Relaxed surfaces of Rh5Al4Cr31 (P4/mmm)

Miller indices refer to the conventional cell with roughly a = 2.9 Å, c = 58.9 Å. A slab's termination, or an adsorbate's site, needn't be the most stable one. Unless it was free, the lattice is the bulk crystal's, which may come from another functional.

A (001) slab with Cr31Rh2 beyond the crystal's formula (4 Al, 62 Cr and 7 Rh atoms, net moment 6.5 μB), relaxed in r2SCAN:
73
Lattice="2.9667 0 0 0 2.9667 0 0 0 121.5432" pbc="T T F"
Rh 0 0 7.47
Cr 1.483 1.483 8.796
Cr 0 0 10.278
Cr 1.483 1.483 11.744
Cr 0 0 13.221
Cr 1.483 1.483 14.702
Cr 0 0 16.181
Cr 1.483 1.483 17.661
Cr 0 0 19.141
Cr 1.483 1.483 20.622
Cr 0 0 22.102
Cr 1.483 1.483 23.582
Cr 0 0 25.063
Cr 1.483 1.483 26.544
Cr 0 0 28.026
Cr 1.483 1.483 29.507
Cr 0 0 30.988
Cr 1.483 1.483 32.47
Cr 0 0 33.951
Cr 1.483 1.483 35.433
Cr 0 0 36.915
Cr 1.483 1.483 38.396
Cr 0 0 39.878
Cr 1.483 1.483 41.359
Cr 0 0 42.841
Cr 1.483 1.483 44.322
Cr 0 0 45.805
Cr 1.483 1.483 47.285
Cr 0 0 48.77
Cr 1.483 1.483 50.243
Cr 0 0 51.737
Cr 1.483 1.483 53.158
Rh 0 0 54.838
Al 1.483 1.483 56.251
Rh 0 0 57.8
Al 1.483 1.483 59.268
Rh 0 0 60.772
Al 1.483 1.483 62.275
Rh 0 0 63.744
Al 1.483 1.483 65.292
Rh 0 0 66.706
Cr 1.483 1.483 68.385
Cr 0 0 69.806
Cr 1.483 1.483 71.3
Cr 0 0 72.773
Cr 1.483 1.483 74.258
Cr 0 0 75.739
Cr 1.483 1.483 77.221
Cr 0 0 78.702
Cr 1.483 1.483 80.184
Cr 0 0 81.666
Cr 1.483 1.483 83.147
Cr 0 0 84.629
Cr 1.483 1.483 86.11
Cr 0 0 87.592
Cr 1.483 1.483 89.073
Cr 0 0 90.555
Cr 1.483 1.483 92.036
Cr 0 0 93.518
Cr 1.483 1.483 94.999
Cr 0 0 96.48
Cr 1.483 1.483 97.961
Cr 0 0 99.441
Cr 1.483 1.483 100.922
Cr 0 0 102.402
Cr 1.483 1.483 103.882
Cr 0 0 105.362
Cr 1.483 1.483 106.841
Cr 0 0 108.322
Cr 1.483 1.483 109.799
Cr 0 0 111.265
Cr 1.483 1.483 112.748
Rh 0 0 114.073

A (001) slab with Al2Cr31Rh4 beyond the crystal's formula (6 Al, 62 Cr and 9 Rh atoms, net moment 7.1 μB), relaxed in r2SCAN:
77
Lattice="2.9667 0 0 0 2.9667 0 0 0 127.4605" pbc="T T F"
Rh 0 0 7.334
Al 1.483 1.483 8.661
Rh 0 0 10.185
Cr 1.483 1.483 11.803
Cr 0 0 13.217
Cr 1.483 1.483 14.708
Cr 0 0 16.177
Cr 1.483 1.483 17.661
Cr 0 0 19.14
Cr 1.483 1.483 20.621
Cr 0 0 22.101
Cr 1.483 1.483 23.581
Cr 0 0 25.062
Cr 1.483 1.483 26.542
Cr 0 0 28.023
Cr 1.483 1.483 29.504
Cr 0 0 30.986
Cr 1.483 1.483 32.467
Cr 0 0 33.948
Cr 1.483 1.483 35.429
Cr 0 0 36.911
Cr 1.483 1.483 38.392
Cr 0 0 39.874
Cr 1.483 1.483 41.355
Cr 0 0 42.836
Cr 1.483 1.483 44.318
Cr 0 0 45.799
Cr 1.483 1.483 47.281
Cr 0 0 48.763
Cr 1.483 1.483 50.243
Cr 0 0 51.729
Cr 1.483 1.483 53.202
Cr 0 0 54.696
Cr 1.483 1.483 56.116
Rh 0 0 57.796
Al 1.483 1.483 59.21
Rh 0 0 60.758
Al 1.483 1.483 62.226
Rh 0 0 63.73
Al 1.483 1.483 65.234
Rh 0 0 66.702
Al 1.483 1.483 68.251
Rh 0 0 69.664
Cr 1.483 1.483 71.344
Cr 0 0 72.765
Cr 1.483 1.483 74.259
Cr 0 0 75.732
Cr 1.483 1.483 77.217
Cr 0 0 78.698
Cr 1.483 1.483 80.18
Cr 0 0 81.661
Cr 1.483 1.483 83.143
Cr 0 0 84.624
Cr 1.483 1.483 86.105
Cr 0 0 87.587
Cr 1.483 1.483 89.068
Cr 0 0 90.55
Cr 1.483 1.483 92.031
Cr 0 0 93.512
Cr 1.483 1.483 94.994
Cr 0 0 96.475
Cr 1.483 1.483 97.956
Cr 0 0 99.437
Cr 1.483 1.483 100.918
Cr 0 0 102.399
Cr 1.483 1.483 103.879
Cr 0 0 105.36
Cr 1.483 1.483 106.84
Cr 0 0 108.321
Cr 1.483 1.483 109.799
Cr 0 0 111.283
Cr 1.483 1.483 112.753
Cr 0 0 114.244
Cr 1.483 1.483 115.658
Rh 0 0 117.275
Al 1.483 1.483 118.799
Rh 0 0 120.126

A (001) slab (8 Al, 62 Cr and 10 Rh atoms, net moment 6.8 μB), relaxed in r2SCAN:
80
Lattice="2.9667 0 0 0 5.9334 0 0 0 73.8696" pbc="T T F"
Rh 0 0 7.369
Al 1.483 1.461 8.664
Al 1.483 4.473 8.664
Rh 0 2.967 10.086
Rh 0 0 10.214
Al 1.483 1.502 11.694
Al 1.483 4.431 11.694
Rh 0 0 13.121
Rh 0 2.967 13.13
Cr 1.483 1.479 14.795
Cr 1.483 4.454 14.795
Cr 0 0 16.214
Cr 0 2.967 16.216
Cr 1.483 1.483 17.707
Cr 1.483 4.45 17.707
Cr 0 0 19.177
Cr 0 2.967 19.179
Cr 1.483 1.483 20.661
Cr 1.483 4.45 20.661
Cr 0 0 22.14
Cr 0 2.967 22.14
Cr 1.483 1.483 23.62
Cr 1.483 4.45 23.62
Cr 0 0 25.099
Cr 0 2.967 25.1
Cr 1.483 1.483 26.579
Cr 1.483 4.45 26.579
Cr 0 0 28.058
Cr 0 2.967 28.059
Cr 1.483 1.483 29.538
Cr 1.483 4.45 29.538
Cr 0 0 31.017
Cr 0 2.967 31.017
Cr 1.483 1.483 32.497
Cr 1.483 4.45 32.497
Cr 0 0 33.976
Cr 0 2.967 33.976
Cr 1.483 1.483 35.455
Cr 1.483 4.45 35.455
Cr 0 0 36.935
Cr 0 2.967 36.935
Cr 1.483 1.483 38.414
Cr 1.483 4.45 38.414
Cr 0 0 39.894
Cr 0 2.967 39.894
Cr 1.483 1.483 41.373
Cr 1.483 4.45 41.373
Cr 0 0 42.852
Cr 0 2.967 42.852
Cr 1.483 1.483 44.332
Cr 1.483 4.45 44.332
Cr 0 0 45.811
Cr 0 2.967 45.811
Cr 1.483 1.483 47.291
Cr 1.483 4.45 47.291
Cr 0 0 48.77
Cr 0 2.967 48.77
Cr 1.483 1.483 50.25
Cr 1.483 4.45 50.25
Cr 0 0 51.729
Cr 0 2.967 51.73
Cr 1.483 1.483 53.208
Cr 1.483 4.45 53.208
Cr 0 0 54.691
Cr 0 2.967 54.692
Cr 1.483 1.483 56.163
Cr 1.483 4.45 56.163
Cr 0 0 57.654
Cr 0 2.967 57.656
Cr 1.483 1.487 59.075
Cr 1.483 4.446 59.075
Rh 0 0 60.739
Rh 0 2.967 60.748
Al 1.483 1.464 62.176
Al 1.483 4.469 62.176
Rh 0 2.967 63.655
Rh 0 0 63.784
Al 1.483 1.506 65.205
Al 1.483 4.427 65.205
Rh 0 2.967 66.501

A (001) slab with Al2Rh2 beyond the crystal's formula (10 Al, 62 Cr and 12 Rh atoms, net moment 7.1 μB), relaxed in r2SCAN:
84
Lattice="2.9667 0 0 0 5.9334 0 0 0 76.8747" pbc="T T F"
Al 1.483 4.45 7.371
Rh 0 0.002 8.682
Rh 0 2.965 8.682
Al 1.483 1.483 10.099
Al 1.483 4.45 10.123
Rh 0 0.001 11.648
Rh 0 2.966 11.648
Al 1.483 1.483 13.154
Al 1.483 4.45 13.154
Rh 0 0 14.597
Rh 0 2.966 14.597
Cr 1.483 1.483 16.259
Cr 1.483 4.45 16.257
Cr 0 0 17.675
Cr 0 2.967 17.675
Cr 1.483 1.483 19.168
Cr 1.483 4.45 19.168
Cr 0 0 20.64
Cr 0 2.967 20.64
Cr 1.483 1.483 22.126
Cr 1.483 4.45 22.125
Cr 0 0 23.606
Cr 0 2.967 23.606
Cr 1.483 1.483 25.089
Cr 1.483 4.45 25.089
Cr 0 0 26.572
Cr 0 2.967 26.572
Cr 1.483 1.483 28.054
Cr 1.483 4.45 28.054
Cr 0 0 29.537
Cr 0 2.967 29.537
Cr 1.483 1.483 31.02
Cr 1.483 4.45 31.02
Cr 0 0 32.503
Cr 0 2.967 32.503
Cr 1.483 1.483 33.987
Cr 1.483 4.45 33.987
Cr 0 0 35.47
Cr 0 2.967 35.47
Cr 1.483 1.483 36.954
Cr 1.483 4.45 36.954
Cr 0 0 38.437
Cr 0 2.967 38.437
Cr 1.483 1.483 39.921
Cr 1.483 4.45 39.921
Cr 0 0 41.405
Cr 0 2.967 41.405
Cr 1.483 1.483 42.888
Cr 1.483 4.45 42.888
Cr 0 0 44.371
Cr 0 2.967 44.371
Cr 1.483 1.483 45.855
Cr 1.483 4.45 45.855
Cr 0 0 47.338
Cr 0 2.967 47.338
Cr 1.483 1.483 48.821
Cr 1.483 4.45 48.821
Cr 0 0 50.303
Cr 0 2.967 50.303
Cr 1.483 1.483 51.786
Cr 1.483 4.45 51.786
Cr 0 0 53.268
Cr 0 2.967 53.268
Cr 1.483 1.483 54.749
Cr 1.483 4.45 54.749
Cr 0 0 56.234
Cr 0 2.967 56.234
Cr 1.483 1.483 57.707
Cr 1.483 4.45 57.706
Cr 0 0 59.2
Cr 0 2.967 59.2
Cr 1.483 1.483 60.618
Cr 1.483 4.45 60.616
Rh 0 0 62.277
Rh 0 2.967 62.277
Al 1.483 1.483 63.721
Al 1.483 4.45 63.721
Rh 0 2.968 65.227
Rh 0 5.932 65.227
Al 1.483 1.483 66.752
Al 1.483 4.45 66.776
Rh 0 2.968 68.193
Rh 0 5.932 68.193
Al 1.483 1.483 69.504

A (001) slab with Cr21Rh2 beyond the crystal's formula (4 Al, 52 Cr and 7 Rh atoms, net moment 0.3 μB), relaxed in r2SCAN:
63
Lattice="2.9667 0 0 0 2.9667 0 0 0 106.4489" pbc="T T F"
Rh 1.483 1.483 7.361
Cr 0 0 8.687
Cr 1.483 1.483 10.17
Cr 0 0 11.635
Cr 1.483 1.483 13.112
Cr 0 0 14.593
Cr 1.483 1.483 16.072
Cr 0 0 17.552
Cr 1.483 1.483 19.032
Cr 0 0 20.512
Cr 1.483 1.483 21.991
Cr 0 0 23.471
Cr 1.483 1.483 24.951
Cr 0 0 26.432
Cr 1.483 1.483 27.912
Cr 0 0 29.392
Cr 1.483 1.483 30.872
Cr 0 0 32.352
Cr 1.483 1.483 33.833
Cr 0 0 35.313
Cr 1.483 1.483 36.793
Cr 0 0 38.274
Cr 1.483 1.483 39.753
Cr 0 0 41.236
Cr 1.483 1.483 42.708
Cr 0 0 44.2
Cr 1.483 1.483 45.619
Rh 0 0 47.296
Al 1.483 1.483 48.709
Rh 0 0 50.255
Al 1.483 1.483 51.722
Rh 0 0 53.224
Al 1.483 1.483 54.727
Rh 0 0 56.193
Al 1.483 1.483 57.74
Rh 0 0 59.152
Cr 1.483 1.483 60.83
Cr 0 0 62.249
Cr 1.483 1.483 63.741
Cr 0 0 65.213
Cr 1.483 1.483 66.696
Cr 0 0 68.175
Cr 1.483 1.483 69.656
Cr 0 0 71.136
Cr 1.483 1.483 72.616
Cr 0 0 74.097
Cr 1.483 1.483 75.577
Cr 0 0 77.057
Cr 1.483 1.483 78.537
Cr 0 0 80.017
Cr 1.483 1.483 81.497
Cr 0 0 82.978
Cr 1.483 1.483 84.457
Cr 0 0 85.937
Cr 1.483 1.483 87.417
Cr 0 0 88.897
Cr 1.483 1.483 90.377
Cr 0 0 91.856
Cr 1.483 1.483 93.336
Cr 0 0 94.814
Cr 1.483 1.483 96.279
Cr 0 0 97.762
Rh 1.483 1.483 99.088

A (001) slab with Cr19Rh2 beyond the crystal's formula (4 Al, 50 Cr and 7 Rh atoms, net moment 6.5 μB), relaxed in r2SCAN:
61
Lattice="2.9667 0 0 0 2.9667 0 0 0 103.4897" pbc="T T F"
Rh 0 0 7.307
Cr 1.483 1.483 8.633
Cr 0 0 10.117
Cr 1.483 1.483 11.582
Cr 0 0 13.061
Cr 1.483 1.483 14.541
Cr 0 0 16.021
Cr 1.483 1.483 17.501
Cr 0 0 18.981
Cr 1.483 1.483 20.462
Cr 0 0 21.942
Cr 1.483 1.483 23.423
Cr 0 0 24.905
Cr 1.483 1.483 26.386
Cr 0 0 27.868
Cr 1.483 1.483 29.35
Cr 0 0 30.832
Cr 1.483 1.483 32.314
Cr 0 0 33.796
Cr 1.483 1.483 35.278
Cr 0 0 36.762
Cr 1.483 1.483 38.244
Cr 0 0 39.73
Cr 1.483 1.483 41.205
Cr 0 0 42.7
Cr 1.483 1.483 44.123
Rh 0 0 45.806
Al 1.483 1.483 47.22
Rh 0 0 48.771
Al 1.483 1.483 50.24
Rh 0 0 51.745
Al 1.483 1.483 53.25
Rh 0 0 54.719
Al 1.483 1.483 56.269
Rh 0 0 57.684
Cr 1.483 1.483 59.367
Cr 0 0 60.79
Cr 1.483 1.483 62.285
Cr 0 0 63.76
Cr 1.483 1.483 65.246
Cr 0 0 66.728
Cr 1.483 1.483 68.211
Cr 0 0 69.694
Cr 1.483 1.483 71.176
Cr 0 0 72.658
Cr 1.483 1.483 74.14
Cr 0 0 75.622
Cr 1.483 1.483 77.104
Cr 0 0 78.585
Cr 1.483 1.483 80.066
Cr 0 0 81.547
Cr 1.483 1.483 83.028
Cr 0 0 84.508
Cr 1.483 1.483 85.989
Cr 0 0 87.469
Cr 1.483 1.483 88.949
Cr 0 0 90.429
Cr 1.483 1.483 91.908
Cr 0 0 93.372
Cr 1.483 1.483 94.856
Rh 0 0 96.183

A (001) slab with Al4Rh5 beyond the crystal's formula (8 Al, 31 Cr and 10 Rh atoms, net moment 3.5 μB), relaxed in r2SCAN:
49
Lattice="2.9667 0 0 0 2.9667 0 0 0 85.7257" pbc="T T F"
Rh 0 0 7.265
Al 1.483 1.483 8.543
Rh 0 0 10.138
Al 1.483 1.483 11.577
Rh 0 0 13.091
Al 1.483 1.483 14.585
Rh 0 0 16.058
Al 1.483 1.483 17.601
Rh 0 0 19.015
Cr 1.483 1.483 20.692
Cr 0 0 22.111
Cr 1.483 1.483 23.604
Cr 0 0 25.077
Cr 1.483 1.483 26.562
Cr 0 0 28.042
Cr 1.483 1.483 29.524
Cr 0 0 31.006
Cr 1.483 1.483 32.487
Cr 0 0 33.969
Cr 1.483 1.483 35.451
Cr 0 0 36.934
Cr 1.483 1.483 38.416
Cr 0 0 39.898
Cr 1.483 1.483 41.38
Cr 0 0 42.863
Cr 1.483 1.483 44.345
Cr 0 0 45.828
Cr 1.483 1.483 47.31
Cr 0 0 48.792
Cr 1.483 1.483 50.274
Cr 0 0 51.756
Cr 1.483 1.483 53.238
Cr 0 0 54.72
Cr 1.483 1.483 56.202
Cr 0 0 57.684
Cr 1.483 1.483 59.164
Cr 0 0 60.649
Cr 1.483 1.483 62.121
Cr 0 0 63.615
Cr 1.483 1.483 65.033
Rh 0 0 66.711
Al 1.483 1.483 68.125
Rh 0 0 69.668
Al 1.483 1.483 71.141
Rh 0 0 72.635
Al 1.483 1.483 74.149
Rh 0 0 75.587
Al 1.483 1.483 77.183
Rh 0 0 78.46
